Relaxed surfaces of CsO16Ba16 (Cmmm)

Miller indices refer to the conventional cell with roughly a = 5.4 Å, b = 29.3 Å, c = 10.9 Å. A slab's termination, or an adsorbate's site, needn't be the most stable one. Unless it was free, the lattice is the bulk crystal's, which may come from another functional.

A (010) slab (32 Ba, 2 Cs and 32 O atoms), relaxed in r2SCAN+rVV10:
66
Lattice="5.4314 0 0 0 21.746 0 0 0 31.0424" pbc="T T F"
Cs 0 0 8.204
O 0 0 11.215
Ba 0 2.778 11.333
Ba 2.716 5.45 11.333
Ba 0 8.163 11.35
Ba 0 13.583 11.35
Ba 2.716 16.296 11.333
Ba 0 18.968 11.333
Ba 2.716 0 11.355
Ba 2.716 10.873 11.392
O 2.716 2.728 11.579
O 0 5.455 11.556
O 2.716 8.171 11.565
O 0 10.873 11.576
O 2.716 13.575 11.565
O 0 16.291 11.556
O 2.716 19.018 11.579
O 0 2.691 13.936
O 0 19.055 13.936
O 2.716 0 13.956
O 2.716 5.439 13.965
O 0 8.148 13.961
O 0 13.598 13.961
O 2.716 16.307 13.965
Ba 0 0 14.064
Ba 2.716 2.733 14.122
Ba 0 5.443 14.118
Ba 2.716 8.148 14.132
O 2.716 10.873 14.082
Ba 2.716 13.598 14.132
Ba 0 16.303 14.118
Ba 2.716 19.013 14.122
Ba 0 10.873 14.151
Ba 2.716 0 16.891
Ba 0 2.725 16.91
Ba 2.716 5.43 16.925
Ba 0 8.14 16.92
Ba 0 13.606 16.92
Ba 2.716 16.316 16.925
Ba 0 19.021 16.91
O 0 0 16.96
Ba 2.716 10.873 16.979
O 2.716 2.725 17.081
O 0 5.434 17.078
O 2.716 8.182 17.106
O 0 10.873 17.087
O 2.716 13.564 17.106
O 0 16.312 17.078
O 2.716 19.021 17.081
O 2.716 0 19.467
O 0 2.702 19.478
O 2.716 5.418 19.487
O 0 8.145 19.463
O 0 13.601 19.463
O 2.716 16.328 19.487
O 0 19.044 19.478
Ba 0 0 19.65
Ba 2.716 2.71 19.693
Ba 0 5.423 19.709
Ba 2.716 8.095 19.709
Ba 0 10.873 19.688
Ba 2.716 13.651 19.709
Ba 0 16.323 19.709
Ba 2.716 19.036 19.693
O 2.716 10.873 19.827
Cs 2.716 10.873 22.839

A (011) slab (48 Ba, 3 Cs and 48 O atoms), relaxed in r2SCAN+rVV10 with the first 66 atoms held:
99
Lattice="5.4314 0 0 0 31.2757 0 0 0 34.4926" pbc="T T F"
Ba 0 1.754 12.646
Ba 2.716 17.418 12.636
O 2.716 1.711 12.662
O 0 17.274 12.689
Ba 0 23.582 13.2
O 0 7.721 13.328
Ba 2.716 7.977 13.287
O 2.716 23.362 13.336
O 2.716 15.024 13.524
Ba 0 14.793 13.609
O 0 30.442 13.605
Ba 2.716 30.501 13.583
O 2.716 5.514 14.135
Ba 0 5.345 14.232
Ba 2.716 20.971 14.199
O 0 21.162 14.162
Cs 0 27.496 14.698
O 0 2.554 15.233
Ba 2.716 2.745 15.196
Ba 0 18.37 15.163
O 2.716 18.202 15.26
Ba 0 8.923 15.786
O 0 24.55 15.79
Ba 2.716 24.49 15.812
O 2.716 8.692 15.871
O 2.716 0.354 16.059
Ba 2.716 15.739 16.108
O 0 15.995 16.067
Ba 0 0.134 16.195
O 0 6.442 16.706
Ba 0 21.962 16.749
O 2.716 22.005 16.733
Ba 2.716 6.298 16.759
Ba 0 3.67 17.734
Ba 2.716 19.281 17.743
O 2.716 3.526 17.787
O 0 19.238 17.759
Ba 2.716 9.834 18.297
O 0 9.614 18.433
O 2.716 25.249 18.425
Ba 0 25.504 18.385
O 0 1.276 18.621
Ba 2.716 1.045 18.707
O 2.716 16.694 18.703
Ba 0 16.753 18.681
O 0 23.042 19.233
Ba 0 7.223 19.296
O 2.716 7.414 19.26
Ba 2.716 22.873 19.329
Cs 2.716 13.748 19.795
Ba 2.716 4.623 20.261
O 2.716 20.082 20.33
Ba 0 20.273 20.293
O 0 4.454 20.357
Ba 0 10.743 20.909
O 2.716 10.802 20.887
Ba 2.716 26.451 20.883
O 0 26.22 20.969
Ba 0 1.991 21.205
O 2.716 2.247 21.165
O 0 17.882 21.157
Ba 2.716 17.662 21.293
Ba 2.716 8.214 21.847
O 0 8.257 21.831
O 2.716 23.969 21.803
Ba 0 23.826 21.856
Ba 0 21.554 8.266
Cs 2.716 8.25 8.388
O 2.716 21.425 8.452
Ba 2.716 19.027 9.096
O 0 19.224 9.193
Ba 0 16.449 10.063
O 2.716 16.345 10.244
O 0 22.415 10.689
Ba 2.716 22.608 10.681
O 2.716 6.819 10.861
Ba 0 6.859 10.918
Ba 2.716 13.993 11.1
O 0 14.24 11.148
Ba 2.716 4.331 11.629
O 2.716 20.081 11.562
Ba 0 19.985 11.686
O 0 4.464 11.775
O 2.716 5.483 22.731
Ba 0 5.604 22.848
Ba 2.716 21.254 22.802
O 0 21.169 22.938
O 2.716 27.027 23.355
Ba 0 27.245 23.379
O 0 3.192 23.474
Ba 2.716 3.084 23.626
Ba 0 18.632 23.811
O 2.716 18.837 23.813
O 0 24.914 24.246
Ba 2.716 24.79 24.422
O 2.716 22.034 25.297
Ba 0 22.214 25.393
O 0 19.822 26.042
Ba 2.716 19.695 26.226

A (010) slab (16 Ba, 1 Cs and 16 O atoms), relaxed in r2SCAN+rVV10 with the first 8 atoms held:
33
Lattice="5.4314 0 0 0 10.873 0 0 0 27.912" pbc="T T F"
Ba 2.716 0 13.82
Ba 0 2.736 13.778
Ba 2.716 5.436 13.792
Ba 0 8.137 13.778
O 0 0 13.866
O 0 5.436 13.945
O 2.716 2.704 13.969
O 2.716 8.169 13.969
Ba 2.716 0 8.242
Ba 0 2.716 8.209
Ba 2.716 5.436 8.216
Ba 0 8.157 8.209
O 0 0 8.4
O 2.716 2.71 8.416
O 0 5.436 8.398
O 2.716 8.163 8.416
O 0 2.724 10.805
O 2.716 5.436 10.827
O 0 8.149 10.805
O 2.716 0 10.911
Ba 0 0 10.996
Ba 2.716 2.722 10.988
Ba 0 5.436 10.972
Ba 2.716 8.151 10.988
O 0 2.715 16.315
O 2.716 5.436 16.344
O 0 8.158 16.315
Ba 0 0 16.524
O 2.716 0 16.635
Ba 2.716 2.77 16.574
Ba 0 5.436 16.59
Ba 2.716 8.103 16.574
Cs 2.716 0 19.715

A (001) slab (16 Ba, 1 Cs and 16 O atoms), relaxed in r2SCAN+rVV10 with the first 17 atoms held:
33
Lattice="5.4314 0 0 -2.7157 14.6624 0 0 0 24.5814" pbc="T T F"
Ba 0 3.149 10.862
O 2.716 3.403 10.913
O 0 5.753 10.923
Ba 2.716 5.944 10.891
Ba 0 8.718 10.891
O 2.716 8.91 10.923
O 0 11.26 10.913
Ba 2.716 11.513 10.862
Cs 0 0 13.626
O 0 3.142 13.626
Ba 2.716 3.205 13.626
Ba 0 5.902 13.626
O 2.716 5.856 13.626
O 0 8.807 13.626
Ba 2.716 8.761 13.626
Ba 0 11.457 13.626
O 2.716 11.52 13.626
Ba 0 5.95 8.15
Ba 2.716 8.712 8.15
Ba 2.716 3.273 8.289
O 2.716 5.786 8.283
O 0 8.876 8.283
Ba 0 11.389 8.289
O 0 3.504 8.354
O 2.716 11.159 8.354
O 2.716 3.542 16.147
O 0 11.121 16.147
O 0 5.774 16.236
O 2.716 8.889 16.236
Ba 0 3.282 16.303
Ba 2.716 11.38 16.303
Ba 2.716 5.977 16.373
Ba 0 8.686 16.373

A (130) slab (48 Ba, 3 Cs and 48 O atoms), relaxed in r2SCAN+rVV10 with the first 50 atoms held:
99
Lattice="10.873 0 0 0 16.7739 0 0 0 32.3301" pbc="T T F"
Ba 5.436 4.055 12.938
Ba 0 4.121 12.974
O 2.714 4.293 13.07
O 8.159 4.293 13.07
O 0 10.336 13.321
Ba 2.736 10.259 13.278
Ba 8.137 10.259 13.278
O 5.436 10.405 13.359
Cs 0 0 13.791
O 5.436 6.369 14.223
O 0 6.438 14.261
Ba 2.736 6.515 14.305
Ba 8.137 6.515 14.305
O 2.714 12.48 14.512
O 8.159 12.48 14.512
Ba 0 12.653 14.608
Ba 5.436 12.718 14.645
O 0 2.746 15.317
Ba 2.765 2.753 15.321
Ba 8.108 2.753 15.321
O 5.436 2.951 15.431
Ba 0 8.977 15.672
Ba 5.436 8.953 15.659
O 2.704 9.107 15.745
O 8.169 9.107 15.745
O 2.704 5.028 16.585
O 8.169 5.028 16.585
Ba 0 5.159 16.658
Ba 5.436 5.183 16.671
O 5.436 11.184 16.899
O 0 11.389 17.013
Ba 2.765 11.383 17.009
Ba 8.108 11.383 17.009
Ba 5.436 1.417 17.685
Ba 0 1.483 17.722
O 2.714 1.655 17.818
O 8.159 1.655 17.818
Ba 2.736 7.621 18.026
Ba 8.137 7.621 18.026
O 0 7.698 18.069
O 5.436 7.767 18.107
Cs 0 14.136 18.539
O 5.436 3.73 18.971
O 0 3.8 19.009
Ba 2.736 3.877 19.052
Ba 8.137 3.877 19.052
O 2.714 9.842 19.26
O 8.159 9.842 19.26
Ba 0 10.015 19.356
Ba 5.436 10.08 19.392
Ba 0 6.908 8.301
Ba 5.436 6.875 8.323
O 2.698 6.975 8.536
O 8.175 6.975 8.536
Cs 0 2.768 9.086
Ba 2.718 9.241 9.542
Ba 8.155 9.241 9.542
O 5.436 9.029 9.612
O 0 9.052 9.636
O 0 5.357 10.388
Ba 2.769 5.462 10.577
Ba 8.104 5.462 10.577
O 5.436 5.673 10.582
Ba 5.436 11.608 10.869
Ba 0 11.694 10.893
O 2.704 11.704 11.077
O 8.169 11.704 11.077
O 2.7 7.797 11.8
O 8.173 7.797 11.8
Ba 0 7.879 11.952
Ba 5.436 7.882 11.969
O 5.436 13.618 12.28
Ba 2.779 13.894 12.287
Ba 8.094 13.894 12.287
O 0 13.793 12.356
Ba 2.785 0.246 20.027
Ba 8.088 0.246 20.027
O 0 0.291 19.963
O 5.436 0.517 20.05
Ba 0 6.249 20.367
Ba 5.436 6.286 20.371
O 2.723 6.334 20.514
O 8.15 6.334 20.514
O 2.701 2.416 21.242
O 8.172 2.416 21.242
Ba 0 2.46 21.432
Ba 5.436 2.552 21.452
O 0 8.493 21.741
O 5.436 8.511 21.733
Ba 2.711 8.701 21.759
Ba 8.162 8.701 21.759
O 0 5.041 22.702
O 5.436 5.106 22.715
Ba 2.715 4.915 22.78
Ba 8.158 4.915 22.78
O 2.71 7.174 23.785
O 8.163 7.174 23.785
Ba 0 7.257 23.977
Ba 5.436 7.282 23.98

A (130) slab (48 Ba, 3 Cs and 48 O atoms), relaxed in r2SCAN+rVV10:
99
Lattice="10.873 0 0 0 16.7739 0 0 0 32.3188" pbc="T T F"
Ba 2.716 10.725 8.318
Ba 8.157 10.725 8.318
O 0 10.85 8.537
O 5.436 10.816 8.539
Ba 5.436 13.112 9.485
Ba 0 13.155 9.485
O 2.717 12.908 9.558
O 8.156 12.908 9.558
Ba 5.436 9.344 10.563
Ba 0 9.441 10.587
O 2.712 9.558 10.596
O 8.161 9.558 10.596
Ba 2.729 15.524 10.804
Ba 8.144 15.524 10.804
O 0 15.541 11.031
O 5.436 15.572 11.021
Cs 0 5.497 11.452
O 5.436 11.733 11.794
O 0 11.787 11.839
Ba 2.733 11.812 11.927
Ba 8.14 11.812 11.927
O 2.712 0.761 12.228
O 8.161 0.761 12.228
Ba 0 1.023 12.178
Ba 5.436 1.052 12.182
O 0 7.897 12.976
Ba 2.784 8.031 12.984
Ba 8.089 8.031 12.984
O 5.436 8.196 13.151
Ba 0 14.209 13.246
Ba 5.436 14.185 13.225
O 2.709 14.324 13.22
O 8.164 14.324 13.22
O 2.7 10.284 14.236
O 8.173 10.284 14.236
Ba 0 10.43 14.274
Ba 5.436 10.466 14.294
O 5.436 16.512 14.394
O 0 16.71 14.515
Ba 2.764 16.635 14.567
Ba 8.109 16.635 14.567
Ba 5.436 6.707 15.359
Ba 0 6.769 15.4
O 2.708 6.991 15.431
O 8.165 6.991 15.431
Ba 2.737 12.883 15.615
Ba 8.136 12.883 15.615
O 0 12.91 15.708
O 5.436 13.005 15.741
Cs 0 2.638 16.159
O 5.436 9.045 16.577
O 0 9.14 16.611
Ba 2.737 9.167 16.704
Ba 8.136 9.167 16.704
O 2.708 15.059 16.888
O 8.165 15.059 16.888
Ba 0 15.281 16.919
Ba 5.436 15.343 16.96
O 0 5.34 17.804
Ba 2.764 5.415 17.752
Ba 8.109 5.415 17.752
O 5.436 5.538 17.925
Ba 0 11.62 18.044
Ba 5.436 11.584 18.025
O 2.7 11.766 18.083
O 8.173 11.766 18.083
O 2.709 7.726 19.099
O 8.164 7.726 19.099
Ba 0 7.841 19.073
Ba 5.436 7.865 19.094
O 5.436 13.854 19.168
Ba 2.784 14.019 19.335
Ba 8.089 14.019 19.335
O 0 14.153 19.343
Ba 5.436 4.224 20.137
Ba 0 4.253 20.141
O 2.712 4.515 20.091
O 8.161 4.515 20.091
Ba 2.733 10.238 20.392
Ba 8.14 10.238 20.392
O 0 10.263 20.48
O 5.436 10.317 20.525
Cs 0 16.553 20.867
O 0 6.509 21.288
O 5.436 6.478 21.298
Ba 2.729 6.526 21.515
Ba 8.144 6.526 21.515
O 2.712 12.492 21.723
O 8.161 12.492 21.723
Ba 0 12.609 21.731
Ba 5.436 12.706 21.756
Ba 0 8.895 22.834
Ba 5.436 8.938 22.834
O 2.717 9.142 22.761
O 8.156 9.142 22.761
O 0 11.2 23.781
O 5.436 11.235 23.78
Ba 2.716 11.325 24
Ba 8.157 11.325 24
